Relaxed crystal structures

CoInIrS4 (Imma), relaxed in r2SCAN+rVV10:
{"group": "Imma", "cell": {"a": 6.808, "b": 7.171, "c": 10.512}, "sites": [["Co", "4c", 0.25, 0.25, 0.25], ["In", "4e", 0, 0.25, 0.65], ["Ir", "4a", 0, 0, 0], ["S", "8h", 0, 0.0435, 0.2227], ["S", "8i", 0.2287, 0.25, 0.0103]]}

CoInIrS4 (P4122), relaxed in r2SCAN+rVV10:
{"group": "P4_122", "cell": {"a": 7.228, "c": 10.077}, "sites": [["In", "4a", 0, 0.2497, 0], ["Ir", "4b", 0.5, 0.255, 0], ["Co", "4c", 0.2598, 0.2598, 0.375], ["S", "8d", -0.0162, 0.2698, 0.2576], ["S", "8d", 0.5141, 0.2688, 0.2355]]}

CoInIrS4 (Cm), relaxed in r2SCAN+rVV10:
{"group": "Im", "cell": {"a": 7.026, "b": 7.158, "c": 10.333, "beta": 91.46}, "sites": [["Ir", "4b", 0, 0.2493, 0], ["Co", "2a", 0.2441, 0, 0.2475], ["In", "2a", 0.7587, 0, 0.2453], ["In", "2a", 0.0071, 0, 0.6402], ["Co", "2a", -0.0033, 0.5, 0.3631], ["S", "4b", 0.0227, 0.239, 0.2307], ["S", "4b", 0.9743, 0.28, 0.7737], ["S", "2a", 0.2324, 0, 0.0033], ["S", "2a", 0.773, 0, 0.9964], ["S", "2a", 0.2182, 0.5, 0.9948], ["S", "2a", 0.7775, 0.5, 0.988]]}

CoInIrS4 (Imma), relaxed in r2SCAN+rVV10:
{"group": "Imma", "cell": {"a": 7.146, "b": 7.206, "c": 10.212}, "sites": [["In", "4c", 0.25, 0.25, 0.25], ["Co", "4e", 0, 0.25, 0.6287], ["Ir", "4a", 0, 0, 0], ["S", "8h", 0, -0.0034, 0.2331], ["S", "8i", 0.2231, 0.25, -0.0024]]}

CoInIrS4 (C2/m), relaxed in r2SCAN+rVV10:
{"group": "C2/m", "cell": {"a": 20.33, "b": 3.609, "c": 7.061, "beta": 106.41}, "sites": [["In", "2a", 0, 0, 0], ["In", "2d", 0, 0.5, 0.5], ["Co", "4i", 0.164, 0, 0.4072], ["Ir", "4i", 0.3068, 0.5, 0.1887], ["S", "4i", 0.0779, 0.5, 0.2596], ["S", "4i", 0.4291, 0.5, 0.2695], ["S", "4i", 0.2797, 0, 0.3778], ["S", "4i", 0.1898, 0.5, 1.0265]]}

NaCo2InIr2S8 (P-1), relaxed in r2SCAN+rVV10:
{"group": "P-1", "cell": {"a": 3.611, "b": 7.787, "c": 9.572, "alpha": 75.6, "beta": 80.13, "gamma": 87.46}, "sites": [["Na", "1a", 0, 0, 0], ["Co", "2i", 0.082, 0.4495, 0.683], ["In", "1e", 0.5, 0.5, 0], ["Ir", "2i", 0.2213, 0.808, 0.5953], ["S", "2i", 0.0614, 0.7076, 0.8561], ["S", "2i", 0.2347, 0.3501, 0.4681], ["S", "2i", 0.3184, 0.0065, 0.3623], ["S", "2i", 0.4574, 0.6888, 0.1911]]}

CoInIrS4 (C2/m), relaxed in r2SCAN+rVV10:
{"group": "C2/m", "cell": {"a": 20.257, "b": 14.401, "c": 7.234, "beta": 90.05}, "sites": [["Ir", "4g", 0, 0.255, 0], ["In", "4h", 0, 0.2516, 0.5], ["In", "8j", 0.1254, 0.1268, 0.2498], ["Ir", "8j", 0.1242, 0.3779, 0.2462], ["Ir", "4i", 0.2532, 0, -0.0061], ["In", "4i", 0.2506, 0, 0.4988], ["Co", "4i", 0.062, 0, 0.7675], ["Co", "4i", 0.5621, 0, 0.7556], ["Co", "8j", 0.1872, 0.251, 0.76], ["S", "8j", -0.0018, 0.1355, 0.228], ["S", "8j", 0.0069, 0.371, 0.2324], ["S", "4i", 0.1365, 0, 0.0002], ["S", "4i", 0.1217, 0, 0.5028], ["S", "4i", 0.6299, 0, 0.0277], ["S", "4i", 0.6213, 0, 0.4702], ["S", "8j", 0.1171, 0.2617, 0.0135], ["S", "8j", 0.1282, 0.2614, 0.4847], ["S", "8j", 0.2526, 0.1157, 0.226], ["S", "8j", 0.2579, 0.119, 0.7651]]}

CoInIrS4 (P21/m), relaxed in r2SCAN+rVV10:
{"group": "P2_1/m", "cell": {"a": 6.444, "b": 3.707, "c": 11.815, "beta": 90.37}, "sites": [["Ir", "2e", 0.2521, 0.25, 0.4998], ["Co", "2e", 0.5787, 0.25, 0.216], ["In", "2e", 0.0878, 0.75, 0.1942], ["S", "2e", 0.5822, 0.25, 0.4067], ["S", "2e", 0.0817, 0.75, 0.4088], ["S", "2e", 0.8844, 0.25, 0.1216], ["S", "2e", 0.4463, 0.75, 0.1391]]}

CoInIrS4 (P2/c), relaxed in r2SCAN+rVV10:
{"group": "P2/c", "cell": {"a": 11.806, "b": 7.441, "c": 6.405, "beta": 89.82}, "sites": [["Ir", "2f", 0.5, 0.8767, 0.25], ["Ir", "2f", 0.5, 0.373, 0.25], ["Co", "4g", 0.2166, 0.8794, 0.5845], ["In", "4g", 0.1929, 0.3637, 0.5805], ["S", "4g", 0.4066, 0.8757, 0.5846], ["S", "4g", 0.4083, 0.3744, 0.5841], ["S", "4g", 0.1374, 0.9038, 0.8964], ["S", "4g", 0.1226, 0.3535, 0.9393]]}

CoInIrS4 (I-42d), relaxed in r2SCAN+rVV10:
{"group": "I-42d", "cell": {"a": 10.164, "c": 20.398}, "sites": [["Co", "4a", 0, 0, 0], ["Co", "4b", 0, 0, 0.5], ["Co", "8d", 0.258, 0.25, 0.125], ["Ir", "16e", 0.1244, 0.1221, 0.3147], ["In", "16e", 0.1251, 0.8738, 0.1888], ["S", "16e", 0.1094, 0.8904, 0.3148], ["S", "16e", 0.1294, 0.1288, 0.1972], ["S", "16e", 0.3592, 0.1198, 0.3191], ["S", "16e", 0.1197, 0.3569, 0.3134]]}
